Relaxed structures from a DFT study of interstitial Na at the I1 stacking fault on (0001) in GaN (P63mc)

They can include metastable forms and reference structures, such as a clean host or a free molecule. Learned potentials proposed many of the starting structures, and made any amorphous part.

A guest at one site (Ga108N108Na, charge +1), relaxed in r2SCAN:
217
Lattice="9.551 -5.5143 0 0 11.0286 0 -1.5918 0.9191 23.3344" pbc="T T T"
Ga 4.776 -2.757 -0.001
Ga 7.96 -2.757 -0.001
Ga 0 0.001 -0.001
Ga 3.184 0.001 -0.001
Ga 6.368 0.001 -0.001
Ga 1.592 2.758 0
Ga 4.776 2.758 -0.002
Ga 7.959 2.757 -0.001
Ga 0.001 5.514 0.001
Ga 3.184 5.514 0
Ga 6.367 5.514 -0.001
Ga 1.592 8.272 -0.001
N 4.776 -2.757 1.949
N 0 0 1.949
N 3.184 0.001 1.949
N 6.368 0 1.949
N 4.776 2.758 1.949
N 7.959 2.758 1.949
N 6.368 5.514 1.949
N 7.96 -2.757 1.95
N 1.592 2.758 1.952
N 0.001 5.515 1.952
N 3.184 5.515 1.952
N 1.592 8.272 1.95
Ga 6.367 -3.676 2.58
Ga 1.592 -0.918 2.58
Ga 4.776 -0.919 2.58
Ga 7.958 -0.919 2.581
Ga 0 1.838 2.581
Ga 3.185 1.838 2.581
Ga 6.368 1.838 2.579
Ga 1.592 4.596 2.584
Ga 4.777 4.595 2.581
Ga 7.959 4.596 2.58
Ga 0 7.354 2.581
Ga 3.184 7.354 2.581
N 6.367 -3.676 4.533
N 1.592 -0.918 4.533
N 4.776 -0.919 4.533
N 7.957 -0.919 4.536
N -0.001 1.836 4.536
N 3.186 1.836 4.536
N 6.368 1.838 4.533
N 1.592 4.596 4.541
N 4.779 4.595 4.536
N 7.96 4.596 4.533
N -0.001 7.355 4.536
N 3.185 7.355 4.536
Ga 4.779 -2.755 5.163
Ga 7.957 -2.758 5.16
Ga 3.184 -0.003 5.163
Ga 6.364 0.002 5.163
Ga 1.592 2.752 5.16
Ga 4.778 2.756 5.16
Ga 7.956 2.759 5.163
Ga -0.004 5.517 5.16
Ga 3.189 5.517 5.16
Ga 6.371 5.517 5.163
Ga 1.592 8.275 5.16
Ga 0 11.025 5.163
N 4.782 -2.753 7.12
N 7.955 -2.76 7.118
N 3.184 -0.007 7.12
N 6.361 0.004 7.12
N 1.592 2.746 7.12
N 4.781 2.755 7.118
N 7.954 2.761 7.12
N -0.009 5.52 7.12
N 3.194 5.52 7.12
N 6.374 5.518 7.12
N 1.592 8.277 7.118
N 0 11.022 7.12
Ga 7.946 -0.924 7.733
Ga -0.011 1.829 7.733
Ga 3.195 1.829 7.733
Ga 1.592 4.596 7.71
Ga 4.789 4.591 7.733
Ga -0.002 7.367 7.733
Ga 3.186 7.367 7.733
Ga 1.592 -0.916 7.758
Ga 4.776 -0.919 7.756
Ga 6.37 1.837 7.758
Ga 7.96 4.596 7.756
Ga 6.365 7.351 7.758
N 1.592 4.596 9.644
N 1.592 -0.917 9.719
N 4.776 -0.919 9.715
N 7.922 -0.929 9.698
N -0.028 1.811 9.698
N 3.212 1.811 9.698
N 6.369 1.838 9.719
N 4.814 4.585 9.698
N 7.96 4.596 9.715
N -0.009 7.391 9.698
N 3.194 7.391 9.698
N 6.366 7.352 9.719
Ga 1.592 2.635 10.257
Ga -0.106 5.576 10.257
Ga 3.29 5.576 10.257
Ga 7.953 -2.761 10.355
Ga 4.791 -2.741 10.362
Ga 3.19 -0.02 10.362
Ga 6.347 0.005 10.362
Ga 4.782 2.754 10.355
Ga 7.945 2.773 10.361
Ga 6.389 5.52 10.362
Ga 1.592 8.279 10.355
Ga -0.006 11.008 10.361
Na 1.592 4.596 11.662
N 7.925 -2.777 12.315
N 4.775 -2.75 12.317
N 3.19 -0.003 12.317
N 6.362 -0.004 12.317
N 1.592 2.694 12.344
N 4.811 2.737 12.315
N 7.96 2.765 12.317
N -0.055 5.547 12.344
N 3.239 5.547 12.344
N 6.374 5.511 12.317
N 1.592 8.312 12.315
N -0.006 11.026 12.317
Ga 3.197 -1.825 12.974
Ga 6.35 -1.833 12.974
Ga 1.592 0.881 12.982
Ga 4.78 0.902 12.974
Ga 7.926 0.938 12.982
Ga 6.385 3.681 12.974
Ga 7.955 6.416 12.974
Ga 4.809 6.453 12.982
Ga -0.013 9.203 12.974
Ga -0.107 3.614 13.06
Ga 3.292 3.614 13.06
Ga 1.592 6.558 13.06
N 7.959 -4.596 14.922
N 3.185 -1.837 14.922
N 6.367 -1.837 14.922
N 1.592 0.911 14.929
N 4.776 0.919 14.922
N 7.952 0.924 14.929
N 6.368 3.677 14.922
N 4.783 6.438 14.929
N 0 9.191 14.922
N -0.011 3.67 14.965
N 3.196 3.67 14.965
N 1.592 6.447 14.965
Ga 4.775 -2.754 15.576
Ga 7.938 -2.769 15.596
Ga 3.187 0 15.576
Ga 6.366 -0.002 15.576
Ga 1.592 2.743 15.584
Ga 4.797 2.745 15.596
Ga 7.96 2.76 15.576
Ga -0.012 5.522 15.584
Ga 3.196 5.522 15.584
Ga 6.37 5.513 15.576
Ga 1.592 8.296 15.596
Ga -0.003 11.028 15.576
N 4.775 -2.756 17.52
N 7.955 -2.76 17.53
N -0.001 0.001 17.52
N 3.185 0.001 17.52
N 6.367 -0.001 17.52
N 1.592 2.756 17.523
N 4.781 2.755 17.53
N 7.96 2.758 17.52
N -0.001 5.515 17.523
N 3.185 5.515 17.523
N 6.368 5.513 17.52
N 1.592 8.278 17.53
Ga 3.187 -1.835 18.17
Ga 6.364 -1.837 18.17
Ga 1.592 0.917 18.166
Ga 4.777 0.916 18.17
Ga 7.957 0.921 18.166
Ga -0.001 3.676 18.166
Ga 3.185 3.676 18.166
Ga 6.371 3.678 18.17
Ga 1.592 6.435 18.166
Ga 4.778 6.435 18.166
Ga 7.959 6.43 18.17
Ga -0.002 9.193 18.17
N 7.96 -4.596 20.113
N 3.185 -1.837 20.113
N 6.367 -1.837 20.113
N 1.592 0.919 20.11
N 4.776 0.918 20.113
N 7.959 0.92 20.11
N 0 3.677 20.11
N 3.184 3.677 20.11
N 6.368 3.677 20.113
N 1.592 6.434 20.11
N 4.776 6.434 20.11
N -0.001 9.191 20.113
Ga 1.592 2.757 20.75
Ga 3.184 5.515 20.75
Ga 4.776 -2.757 20.752
Ga 7.96 -2.757 20.751
Ga 0.001 0 20.752
Ga 3.184 0.001 20.752
Ga 6.368 0.001 20.753
Ga 4.776 2.758 20.75
Ga 7.96 2.757 20.753
Ga 0 5.515 20.75
Ga 6.367 5.515 20.752
Ga 1.592 8.272 20.751
N 4.776 -2.757 22.699
N 7.96 -2.756 22.698
N 0 0 22.699
N 3.184 0.001 22.698
N 6.368 0.001 22.699
N 1.592 2.758 22.697
N 4.776 2.758 22.698
N 7.96 2.757 22.699
N 0 5.515 22.698
N 3.184 5.515 22.697
N 6.367 5.515 22.698
N 1.592 8.271 22.698

A guest at one site (Ga108N108Na, charge +1), relaxed in r2SCAN:
217
Lattice="9.551 -5.5143 0 0 11.0286 0 -1.5918 0.9191 23.3344" pbc="T T T"
Na 4.777 0.92 0.926
N 7.962 -2.76 1.943
N -0.003 0.001 1.943
N 3.154 -0.017 1.939
N 6.4 -0.017 1.939
N 1.574 2.769 1.947
N 4.777 2.794 1.939
N 7.979 2.769 1.947
N 0.005 5.516 1.943
N 3.183 5.519 1.943
N 6.371 5.519 1.943
N 1.591 8.269 1.943
N 4.777 8.25 1.947
Ga 6.375 -3.68 2.598
Ga 4.777 -0.987 2.644
Ga 7.978 -0.928 2.604
Ga -0.007 1.836 2.598
Ga 3.125 1.874 2.644
Ga 6.428 1.874 2.644
Ga 1.592 4.605 2.598
Ga 4.777 4.617 2.604
Ga 7.961 4.605 2.598
Ga 3.178 7.348 2.598
Ga 0.009 7.35 2.598
Ga 1.576 10.1 2.604
N 6.37 -3.675 4.544
N 7.964 -0.92 4.548
N 0.001 1.838 4.544
N 1.594 4.597 4.544
N 4.777 4.601 4.548
N 7.96 4.597 4.544
N 0.001 7.352 4.544
N 3.184 7.354 4.544
N 1.589 10.108 4.548
N 4.777 -0.923 4.563
N 3.18 1.842 4.563
N 6.373 1.842 4.563
Ga 7.961 -2.758 5.196
Ga -0.001 0.002 5.196
Ga 3.178 -0.003 5.2
Ga 6.376 -0.003 5.2
Ga 1.582 2.765 5.205
Ga 4.777 2.766 5.2
Ga 7.972 2.765 5.205
Ga 0.003 5.516 5.196
Ga 3.183 5.517 5.196
Ga 6.37 5.517 5.196
Ga 1.593 8.27 5.196
Ga 4.777 8.26 5.205
N 4.777 -2.758 7.144
N 7.96 -2.756 7.14
N 0.001 0.002 7.14
N 3.184 0.001 7.141
N 6.369 0.001 7.141
N 1.591 2.759 7.144
N 4.777 2.759 7.141
N 7.962 2.759 7.144
N 0.002 5.516 7.14
N 3.184 5.515 7.14
N 6.369 5.515 7.14
N 1.593 8.272 7.14
Ga 6.37 -3.676 7.787
Ga 1.592 -0.919 7.786
Ga 4.777 -0.919 7.786
Ga 7.962 -0.919 7.786
Ga 0 1.839 7.787
Ga 3.184 1.84 7.785
Ga 6.369 1.84 7.786
Ga 1.593 4.598 7.787
Ga 4.777 4.598 7.786
Ga 7.961 4.598 7.787
Ga 0.003 7.353 7.787
Ga 3.184 7.352 7.787
N 6.369 -3.675 9.733
N 1.593 -0.918 9.732
N 4.777 -0.918 9.731
N 7.961 -0.918 9.732
N 0.001 1.839 9.733
N 3.185 1.839 9.731
N 6.369 1.839 9.731
N 1.593 4.596 9.733
N 4.777 4.596 9.732
N 7.961 4.597 9.733
N 0.002 7.353 9.733
N 3.185 7.353 9.733
Ga 4.777 -2.756 10.371
Ga 7.961 -2.756 10.371
Ga 0.002 0.001 10.372
Ga 3.185 0.001 10.371
Ga 6.368 0.001 10.37
Ga 1.593 2.758 10.371
Ga 4.777 2.758 10.371
Ga 7.961 2.758 10.371
Ga 0.001 5.515 10.371
Ga 3.185 5.515 10.372
Ga 6.369 5.515 10.371
Ga 1.593 8.273 10.371
N 4.777 -2.756 12.322
N 7.961 -2.756 12.323
N 0.002 0.001 12.323
N 3.185 0.002 12.322
N 6.368 0.001 12.322
N 1.594 2.758 12.322
N 4.776 2.758 12.322
N 7.96 2.758 12.322
N 0.001 5.515 12.323
N 3.185 5.514 12.323
N 6.368 5.515 12.323
N 1.593 8.273 12.323
Ga 7.961 -4.595 12.96
Ga 3.185 -1.836 12.96
Ga 6.369 -1.837 12.96
Ga 1.594 0.92 12.963
Ga 4.776 0.92 12.962
Ga 7.96 0.92 12.96
Ga 0.003 3.676 12.96
Ga 3.185 3.677 12.963
Ga 6.367 3.676 12.96
Ga 1.594 6.434 12.96
Ga 4.776 6.434 12.96
Ga 0.001 9.192 12.96
N 7.961 -4.595 14.913
N 3.185 -1.834 14.912
N 6.369 -1.836 14.913
N 1.594 0.92 14.916
N 4.776 0.92 14.916
N 7.96 0.919 14.913
N 0.004 3.676 14.913
N 3.185 3.676 14.917
N 6.366 3.676 14.912
N 1.594 6.434 14.913
N 4.776 6.435 14.913
N 0.001 9.192 14.913
Ga 4.776 -2.755 15.542
Ga 7.962 -2.756 15.541
Ga 0.002 0.001 15.547
Ga 3.185 0.002 15.55
Ga 6.368 0.001 15.547
Ga 1.594 2.758 15.55
Ga 4.776 2.758 15.55
Ga 7.959 2.758 15.542
Ga 0.002 5.514 15.542
Ga 3.185 5.515 15.547
Ga 6.368 5.514 15.541
Ga 1.594 8.274 15.541
N 4.775 -2.753 17.496
N 7.964 -2.756 17.496
N 0.001 0.001 17.505
N 3.185 0.003 17.509
N 6.368 0.001 17.505
N 1.595 2.757 17.509
N 4.775 2.757 17.509
N 7.957 2.758 17.496
N 0.003 5.512 17.496
N 3.185 5.515 17.505
N 6.367 5.512 17.496
N 1.595 8.275 17.496
Ga 7.955 -4.593 18.122
Ga 3.185 -1.837 18.133
Ga 6.37 -1.842 18.122
Ga 1.592 0.92 18.138
Ga 4.777 0.92 18.138
Ga 7.966 0.921 18.122
Ga 0.001 3.677 18.133
Ga 3.185 3.678 18.138
Ga 6.368 3.677 18.133
Ga 1.589 6.439 18.122
Ga 4.78 6.439 18.122
Ga -0.001 9.186 18.122
N 3.185 -1.835 20.094
N 6.375 -1.849 20.078
N 1.585 0.915 20.107
N 4.784 0.916 20.107
N 7.974 0.92 20.078
N 0.003 3.676 20.094
N 3.185 3.686 20.107
N 6.366 3.676 20.094
N 1.586 6.446 20.078
N 4.784 6.446 20.078
N 7.946 6.434 20.078
N -0.006 9.179 20.078
Ga 7.965 -2.763 20.72
Ga 4.78 -2.749 20.72
Ga 3.185 -0.001 20.728
Ga 6.398 -0.016 20.677
Ga 1.591 2.759 20.728
Ga 4.778 2.759 20.728
Ga 7.956 2.751 20.72
Ga 0.009 5.515 20.72
Ga 3.185 5.549 20.677
Ga 6.36 5.515 20.72
Ga 1.589 8.28 20.72
Ga -0.028 11.013 20.677
N 6.467 -0.056 22.636
N 3.185 5.629 22.636
N -0.097 10.973 22.636
N 7.979 -2.777 22.68
N 4.785 -2.73 22.68
N 3.185 0.022 22.702
N 1.611 2.748 22.702
N 4.758 2.748 22.702
N 7.942 2.738 22.68
N 0.028 5.51 22.68
N 6.341 5.51 22.68
N 1.584 8.299 22.68
Ga 1.429 0.825 23.227
Ga 4.941 0.825 23.227
Ga 3.184 3.867 23.227
Ga 6.397 -1.869 23.329
Ga 3.185 -1.829 23.328
Ga 0.008 3.673 23.328
Ga 6.361 3.673 23.328
Ga -1.549 6.426 23.329
Ga 7.918 6.426 23.329
Ga 1.579 6.475 23.329
Ga 4.79 6.475 23.329
Ga -0.027 9.16 23.329

A guest at one site (Ga108N108Na, charge +1), relaxed in r2SCAN:
217
Lattice="9.551 -5.5143 0 0 11.0286 0 -1.5918 0.9191 23.3344" pbc="T T T"
Ga 4.776 -2.756 -0.001
Ga 7.96 -2.757 0.001
Ga 0.001 0.001 0
Ga 3.184 0.001 -0.002
Ga 6.368 0.001 -0.001
Ga 1.592 2.758 0
Ga 4.776 2.758 -0.001
Ga 7.96 2.758 -0.001
Ga 0.001 5.515 -0.001
Ga 3.184 5.515 -0.001
Ga 6.368 5.515 -0.001
Ga 1.592 8.273 -0.001
N 4.776 -2.756 1.949
N 3.184 0.001 1.949
N 6.368 0.001 1.949
N 4.776 2.758 1.949
N 7.959 2.758 1.949
N 0 5.515 1.95
N 3.184 5.515 1.949
N 6.368 5.515 1.95
N 1.592 8.272 1.949
N 7.96 -2.757 1.952
N 0 0.001 1.951
N 1.592 2.758 1.951
Ga 6.367 -3.676 2.581
Ga 1.593 -0.919 2.581
Ga 4.776 -0.918 2.579
Ga 7.959 -0.917 2.581
Ga 0.001 1.839 2.584
Ga 3.185 1.839 2.581
Ga 6.368 1.839 2.58
Ga 1.593 4.597 2.581
Ga 4.775 4.596 2.579
Ga 7.959 4.595 2.581
Ga 0 7.354 2.579
Ga 3.184 7.353 2.58
N 6.365 -3.676 4.536
N 1.594 -0.92 4.536
N 4.776 -0.919 4.533
N 7.958 -0.916 4.536
N 0.001 1.839 4.541
N 3.187 1.839 4.536
N 6.368 1.839 4.533
N 1.593 4.598 4.536
N 4.775 4.596 4.533
N 7.958 4.594 4.536
N 0 7.354 4.533
N 3.184 7.353 4.533
Ga 4.773 -2.754 5.163
Ga 7.955 -2.754 5.16
Ga 3.187 -0.001 5.16
Ga 6.364 0.003 5.163
Ga 1.597 2.761 5.16
Ga 4.779 2.76 5.163
Ga 7.96 2.754 5.163
Ga 0 5.518 5.16
Ga 3.187 5.517 5.163
Ga 6.365 5.514 5.16
Ga 1.592 8.268 5.163
Ga 0 11.024 5.16
N 4.77 -2.753 7.12
N 7.95 -2.751 7.12
N 3.189 -0.002 7.118
N 6.362 0.005 7.12
N 1.602 2.764 7.12
N 4.782 2.761 7.12
N 7.959 2.751 7.12
N 0.001 5.521 7.118
N 3.19 5.519 7.12
N 6.363 5.512 7.118
N 1.593 8.265 7.12
N 0.001 11.018 7.12
Ga 7.957 -0.904 7.733
Ga 0.001 1.839 7.71
Ga 3.198 1.834 7.733
Ga 1.595 4.61 7.733
Ga 7.949 4.587 7.733
Ga 6.354 7.348 7.733
Ga 1.603 10.101 7.733
Ga 4.778 -0.919 7.758
Ga 6.368 1.839 7.756
Ga 4.774 4.595 7.758
Ga 0.001 7.356 7.758
Ga 3.184 7.353 7.756
N 0.001 1.839 9.644
N 4.778 -0.919 9.719
N 7.95 -0.88 9.698
N 3.222 1.829 9.698
N 6.368 1.839 9.715
N 1.602 4.635 9.698
N 4.775 4.596 9.719
N 7.932 4.569 9.698
N 6.33 7.343 9.698
N 0.001 7.355 9.719
N 3.184 7.354 9.715
N 1.621 10.083 9.698
Ga 7.854 -2.695 10.257
Ga 1.699 2.82 10.257
Ga 0.001 10.907 10.257
Ga 3.191 -0.003 10.355
Ga 6.353 0.017 10.361
Ga 7.954 2.738 10.361
Ga 4.797 2.763 10.361
Ga 0.001 5.523 10.355
Ga 3.199 5.531 10.361
Ga 6.362 5.512 10.355
Ga 1.599 8.252 10.361
Ga 4.755 8.278 10.361
Na 0.001 1.839 11.662
N 7.905 -2.724 12.343
N 3.219 -0.019 12.314
N 6.369 0.008 12.317
N 1.648 2.79 12.343
N 4.782 2.754 12.317
N 7.954 2.755 12.317
N 3.184 5.523 12.317
N 6.333 5.495 12.314
N 0.001 5.556 12.314
N 1.599 8.27 12.317
N 4.77 8.269 12.317
N 0.001 10.966 12.343
Ga 6.335 -1.818 12.981
Ga 4.793 0.925 12.974
Ga 7.947 0.933 12.974
Ga 3.217 3.697 12.981
Ga 6.364 3.66 12.974
Ga 1.605 6.447 12.974
Ga 4.759 6.44 12.974
Ga 0.001 9.154 12.981
Ga 3.189 9.175 12.974
Ga 1.7 0.858 13.06
Ga 0.001 3.802 13.06
Ga 7.852 6.373 13.06
N 3.185 -1.838 14.922
N 6.361 -1.833 14.928
N 4.777 0.921 14.922
N 7.959 0.921 14.922
N 3.192 3.682 14.928
N 6.368 3.677 14.922
N 1.593 6.435 14.922
N 4.776 6.435 14.922
N 0.001 9.183 14.928
N 1.604 0.914 14.964
N 0.001 3.691 14.964
N 7.948 6.428 14.964
Ga 7.948 -2.749 15.584
Ga 3.206 -0.011 15.596
Ga 6.369 0.004 15.576
Ga 1.605 2.766 15.584
Ga 4.779 2.756 15.576
Ga 7.957 2.758 15.576
Ga 0.001 5.54 15.596
Ga 3.184 5.518 15.576
Ga 6.347 5.503 15.596
Ga 1.596 8.272 15.576
Ga 4.774 8.271 15.576
Ga 0.001 11.015 15.584
N 4.776 -2.757 17.519
N 7.959 -2.755 17.522
N 0.001 0 17.522
N 3.189 -0.002 17.53
N 6.369 0.002 17.519
N 1.594 2.759 17.522
N 4.777 2.757 17.519
N 7.959 2.759 17.519
N 0.001 5.521 17.53
N 3.184 5.516 17.519
N 6.363 5.513 17.53
N 1.594 8.273 17.519
Ga 7.959 -4.595 18.165
Ga 6.366 -1.836 18.166
Ga 1.594 0.92 18.165
Ga 4.78 0.921 18.169
Ga 7.957 0.923 18.169
Ga 0.001 3.679 18.165
Ga 3.187 3.679 18.166
Ga 6.367 3.674 18.169
Ga 1.595 6.437 18.169
Ga 4.773 6.436 18.169
Ga 0.001 9.189 18.165
Ga 3.185 9.188 18.169
N 7.96 -4.594 20.109
N 3.184 -1.838 20.112
N 6.367 -1.837 20.11
N 1.593 0.92 20.109
N 4.777 0.92 20.112
N 7.959 0.92 20.112
N 0 3.677 20.109
N 3.185 3.678 20.11
N 6.368 3.676 20.112
N 1.593 6.435 20.112
N 4.775 6.435 20.112
N 0.001 9.191 20.11
Ga 7.96 -2.756 20.75
Ga 0.001 0.001 20.749
Ga 3.184 0.001 20.75
Ga 1.592 2.758 20.749
Ga 4.777 -2.756 20.752
Ga 6.368 0 20.752
Ga 4.776 2.758 20.752
Ga 7.96 2.758 20.752
Ga 0.001 5.515 20.75
Ga 3.184 5.515 20.752
Ga 6.368 5.515 20.75
Ga 1.592 8.273 20.752
N 4.777 -2.756 22.699
N 7.96 -2.756 22.698
N 0 0.001 22.697
N 3.184 0.001 22.697
N 6.368 0 22.699
N 1.592 2.758 22.697
N 4.776 2.758 22.698
N 7.96 2.758 22.699
N 0 5.515 22.698
N 3.184 5.515 22.699
N 6.368 5.515 22.698
N 1.592 8.272 22.698

A guest at one site (Ga108N108Na, charge +1), relaxed in r2SCAN:
217
Lattice="9.551 -5.5143 0 0 11.0286 0 -1.5918 0.9191 23.3344" pbc="T T T"
Ga 6.41 -0.009 -0.002
Ga 9.538 0.041 -0.002
Ga 7.931 2.725 -0.002
Ga 6.326 5.506 -0.002
Ga 3.198 5.555 -0.002
Ga 4.805 8.24 -0.002
Na 1.592 0.919 0.929
N 3.215 -0.018 1.943
N 6.372 0 1.946
N 1.592 2.793 1.943
N 7.958 2.754 1.946
N -0.002 5.518 1.946
N 3.186 5.518 1.946
N 6.364 5.515 1.946
N 4.778 8.268 1.946
N -0.031 11.011 1.943
N 7.94 -2.746 1.95
N 4.795 2.768 1.95
N 1.592 8.249 1.95
Ga 4.794 -0.929 2.608
Ga 7.959 -0.91 2.602
Ga 6.376 1.835 2.602
Ga -0.059 1.873 2.648
Ga 3.244 1.873 2.648
Ga 1.592 4.616 2.608
Ga 4.777 4.604 2.602
Ga 7.942 4.585 2.608
Ga -0.006 7.347 2.602
Ga 3.191 7.347 2.602
Ga 6.36 7.349 2.602
Ga 1.592 10.04 2.648
N 6.368 -3.677 4.548
N 7.96 -0.918 4.548
N 6.368 1.837 4.548
N 4.775 4.596 4.548
N -0.001 7.353 4.548
N 3.185 7.353 4.548
N 4.78 -0.921 4.551
N -0.004 1.841 4.566
N 3.189 1.841 4.566
N 1.592 4.6 4.551
N 7.956 4.593 4.551
N 1.592 10.105 4.566
Ga 7.948 -2.75 5.208
Ga 3.191 -0.004 5.203
Ga 6.37 0.001 5.199
Ga 1.592 2.766 5.203
Ga 4.787 2.764 5.208
Ga 7.959 2.755 5.199
Ga -0.001 5.516 5.199
Ga 3.186 5.516 5.199
Ga 6.366 5.515 5.199
Ga 1.592 8.259 5.208
Ga 4.776 8.27 5.199
Ga -0.007 11.025 5.203
N 4.776 -2.757 7.143
N 7.958 -2.756 7.147
N 0 0 7.144
N 3.185 0 7.144
N 6.368 0.001 7.143
N 1.592 2.758 7.144
N 4.778 2.759 7.148
N 7.96 2.757 7.143
N 0 5.515 7.143
N 3.185 5.515 7.143
N 6.368 5.515 7.143
N 1.592 8.269 7.148
Ga 6.366 -3.676 7.791
Ga 1.592 -0.919 7.789
Ga 4.777 -0.919 7.789
Ga 7.959 -0.917 7.791
Ga 0 1.839 7.789
Ga 3.185 1.839 7.789
Ga 6.369 1.838 7.791
Ga 1.592 4.597 7.789
Ga 4.776 4.597 7.791
Ga 7.958 4.595 7.789
Ga -0.001 7.352 7.791
Ga 3.185 7.352 7.791
N 6.368 -3.676 9.736
N 1.592 -0.919 9.735
N 4.776 -0.919 9.735
N 7.96 -0.919 9.736
N 0 1.838 9.734
N 3.184 1.839 9.735
N 6.368 1.838 9.736
N 1.592 4.596 9.735
N 4.776 4.596 9.736
N 7.96 4.595 9.735
N 0 7.352 9.736
N 3.184 7.353 9.736
Ga 4.776 -2.757 10.375
Ga 7.96 -2.757 10.374
Ga 0 0.001 10.374
Ga 3.184 0 10.374
Ga 6.368 0 10.375
Ga 1.592 2.757 10.374
Ga 4.776 2.758 10.374
Ga 7.96 2.758 10.375
Ga 0.001 5.514 10.375
Ga 3.184 5.515 10.375
Ga 6.368 5.515 10.375
Ga 1.592 8.272 10.374
N 4.776 -2.757 12.326
N 7.961 -2.757 12.326
N 0 0.001 12.325
N 3.183 0.001 12.325
N 6.368 0 12.326
N 1.592 2.757 12.325
N 4.776 2.757 12.325
N 7.96 2.758 12.326
N 0.001 5.514 12.326
N 3.184 5.514 12.326
N 6.369 5.515 12.326
N 1.592 8.272 12.325
Ga 7.96 -4.595 12.966
Ga 3.184 -1.837 12.964
Ga 6.369 -1.839 12.964
Ga 1.592 0.92 12.966
Ga 4.776 0.919 12.964
Ga 7.96 0.919 12.964
Ga 0.001 3.676 12.966
Ga 3.183 3.676 12.963
Ga 6.368 3.677 12.964
Ga 1.592 6.434 12.964
Ga 4.776 6.433 12.964
Ga 0.001 9.192 12.963
N 7.96 -4.595 14.92
N 3.185 -1.837 14.916
N 6.37 -1.839 14.916
N 1.592 0.92 14.919
N 4.776 0.918 14.916
N 7.961 0.919 14.916
N 0.001 3.676 14.92
N 3.182 3.675 14.916
N 6.367 3.677 14.916
N 1.591 6.434 14.916
N 4.776 6.433 14.916
N 0.001 9.194 14.916
Ga 4.778 -2.757 15.545
Ga 3.184 0.001 15.55
Ga 6.369 -0.001 15.545
Ga 4.774 2.757 15.545
Ga 7.961 2.759 15.545
Ga 0.001 5.514 15.55
Ga 3.184 5.513 15.545
Ga 6.368 5.515 15.55
Ga 1.591 8.273 15.545
Ga 7.961 -2.757 15.553
Ga 0.001 0.001 15.553
Ga 1.592 2.757 15.553
N 4.779 -2.757 17.499
N 7.961 -2.758 17.513
N 0.001 0.002 17.513
N 3.184 0 17.508
N 6.37 -0.003 17.499
N 1.591 2.756 17.513
N 4.773 2.757 17.499
N 7.962 2.76 17.499
N 0.001 5.514 17.508
N 3.183 5.512 17.499
N 6.368 5.515 17.508
N 1.591 8.274 17.499
Ga 7.959 -4.596 18.141
Ga 6.368 -1.838 18.136
Ga 1.593 0.919 18.141
Ga 4.782 0.92 18.125
Ga 7.956 0.924 18.125
Ga 0.001 3.677 18.141
Ga 3.184 3.676 18.136
Ga 6.366 3.671 18.125
Ga 1.596 6.438 18.125
Ga 4.771 6.435 18.125
Ga 0.001 9.191 18.136
Ga 3.186 9.185 18.125
N 6.37 -1.839 20.097
N 1.6 0.915 20.11
N 4.79 0.919 20.081
N 7.953 0.931 20.081
N 0.001 3.685 20.11
N 3.182 3.675 20.097
N 6.361 3.664 20.081
N 1.599 6.446 20.081
N 4.762 6.434 20.081
N 7.952 6.429 20.11
N 0.001 9.193 20.097
N 3.191 9.179 20.081
Ga 7.958 -2.756 20.731
Ga 3.214 -0.017 20.68
Ga 6.376 0 20.723
Ga 1.594 2.758 20.731
Ga 4.772 2.75 20.723
Ga 7.956 2.765 20.723
Ga 0.001 5.548 20.68
Ga 3.176 5.514 20.723
Ga 6.339 5.497 20.68
Ga 1.596 8.279 20.723
Ga 4.78 8.265 20.723
Ga 0.001 11.027 20.731
N 3.282 -0.057 22.64
N 6.27 5.458 22.639
N 0.001 5.628 22.639
N 7.978 -2.767 22.705
N 0.001 0.021 22.705
N 6.395 -0.006 22.684
N 1.574 2.747 22.705
N 4.758 2.737 22.684
N 7.951 2.784 22.684
N 3.157 5.509 22.684
N 1.601 8.298 22.684
N 4.795 8.251 22.684
Ga 1.756 0.824 23.231
Ga 0.001 3.866 23.231
Ga 7.796 6.339 23.231
Ga 6.375 -1.842 23.331
Ga 3.177 3.672 23.331
Ga 0.001 9.199 23.331
